Relaxed crystal structures

Fe2Al2Ge (I4/mmm), relaxed in r2SCAN:
{"group": "I4/mmm", "cell": {"a": 3.004, "c": 13.893}, "sites": [["Ge", "2a", 0, 0, 0], ["Fe", "4e", 0, 0, 0.4019], ["Al", "4e", 0, 0, 0.1917]]}

Fe3Al5 (P4/mmm), relaxed in r2SCAN:
{"group": "P4/mmm", "cell": {"a": 2.967, "c": 11.346}, "sites": [["Al", "1a", 0, 0, 0], ["Fe", "2h", 0.5, 0.5, 0.1271], ["Al", "2g", 0, 0, 0.2362], ["Al", "2h", 0.5, 0.5, 0.3851], ["Fe", "1b", 0, 0, 0.5]]}

Fe3Al4Ge (P4/nmm), relaxed in r2SCAN:
{"group": "P4/nmm", "origin": 2, "cell": {"a": 4.237, "c": 11.181}, "sites": [["Al", "2c", 0.25, 0.25, 0.9973], ["Fe", "4f", 0.75, 0.25, 0.1334], ["Ge", "2c", 0.25, 0.25, 0.2363], ["Al", "2c", 0.25, 0.25, 0.7593], ["Al", "4f", 0.75, 0.25, 0.3836], ["Fe", "2c", 0.25, 0.25, 0.5044]]}

Fe6Al9Ge (P4mm), relaxed in r2SCAN:
{"group": "P4mm", "cell": {"a": 4.216, "c": 11.231}, "sites": [["Al", "1a", 0, 0, 0.998], ["Al", "1b", 0.5, 0.5, 0.0008], ["Fe", "2c", 0.5, 0, 0.1335], ["Fe", "2c", 0.5, 0, 0.8729], ["Ge", "1a", 0, 0, 0.2386], ["Al", "1b", 0.5, 0.5, 0.241], ["Al", "1a", 0, 0, 0.7641], ["Al", "1b", 0.5, 0.5, 0.7654], ["Al", "2c", 0.5, 0, 0.3856], ["Al", "2c", 0.5, 0, 0.6175], ["Fe", "1a", 0, 0, 0.5017], ["Fe", "1b", 0.5, 0.5, 0.4968]]}

Fe6Al9Ge (P4mm), relaxed in PBEsol:
{"group": "P4mm", "cell": {"a": 4.172, "c": 11.229}, "sites": [["Al", "1a", 0, 0, 0.998], ["Al", "1b", 0.5, 0.5, 0.001], ["Fe", "2c", 0.5, 0, 0.1325], ["Fe", "2c", 0.5, 0, 0.8733], ["Ge", "1a", 0, 0, 0.2352], ["Al", "1b", 0.5, 0.5, 0.2382], ["Al", "1a", 0, 0, 0.7656], ["Al", "1b", 0.5, 0.5, 0.7673], ["Al", "2c", 0.5, 0, 0.3849], ["Al", "2c", 0.5, 0, 0.6163], ["Fe", "1a", 0, 0, 0.5015], ["Fe", "1b", 0.5, 0.5, 0.4961]]}

Fe6Al9Ge (P4/nmm), relaxed in r2SCAN:
{"group": "P4/nmm", "origin": 2, "cell": {"a": 5.959, "c": 11.227}, "sites": [["Al", "2c", 0.25, 0.25, 0.9979], ["Al", "2a", 0.75, 0.25, 0], ["Fe", "8j", 0.0026, 0.0026, 0.1304], ["Ge", "2c", 0.25, 0.25, 0.2382], ["Al", "2c", 0.25, 0.25, 0.764], ["Al", "4f", 0.75, 0.25, 0.2378], ["Al", "8j", 0.9974, 0.9974, 0.3841], ["Fe", "2c", 0.25, 0.25, 0.4969], ["Fe", "2b", 0.75, 0.25, 0.5]]}

Fe9Al13Ge2 (C2/m), relaxed in r2SCAN:
{"group": "C2/m", "cell": {"a": 12.682, "b": 4.217, "c": 11.204, "beta": 90.01}, "sites": [["Al", "2a", 0, 0, 0], ["Al", "4i", 0.3333, 0, 0.9971], ["Fe", "4i", 0.1689, 0, 0.1309], ["Fe", "4i", 0.4979, 0, 0.1303], ["Fe", "4i", 0.8333, 0, 0.1337], ["Ge", "4i", 0.3334, 0, 0.2358], ["Al", "4i", 0.0041, 0, 0.2382], ["Al", "4i", 0.6627, 0, 0.2394], ["Al", "4i", 0.1675, 0, 0.3846], ["Al", "4i", 0.4984, 0, 0.3844], ["Al", "4i", 0.8342, 0, 0.3824], ["Fe", "2c", 0, 0, 0.5], ["Fe", "4i", 0.3324, 0, 0.5025]]}

Fe9Al13Ge2 (P2/m), relaxed in r2SCAN:
{"group": "P2/m", "cell": {"a": 8.951, "b": 2.989, "c": 11.196, "beta": 90.01}, "sites": [["Al", "1a", 0, 0, 0], ["Al", "2m", 0.3338, 0, 0.9996], ["Fe", "2n", 0.1699, 0.5, 0.1352], ["Fe", "2n", 0.4974, 0.5, 0.1338], ["Fe", "2n", 0.8326, 0.5, 0.126], ["Ge", "2m", 0.334, 0, 0.2407], ["Al", "2m", -0.0064, 0, 0.237], ["Al", "2m", 0.6722, 0, 0.2361], ["Al", "2n", 0.1608, 0.5, 0.3808], ["Al", "2n", 0.5063, 0.5, 0.3837], ["Al", "2n", 0.8326, 0.5, 0.3871], ["Fe", "1c", 0, 0, 0.5], ["Fe", "2m", 0.3336, 0, 0.4946]]}
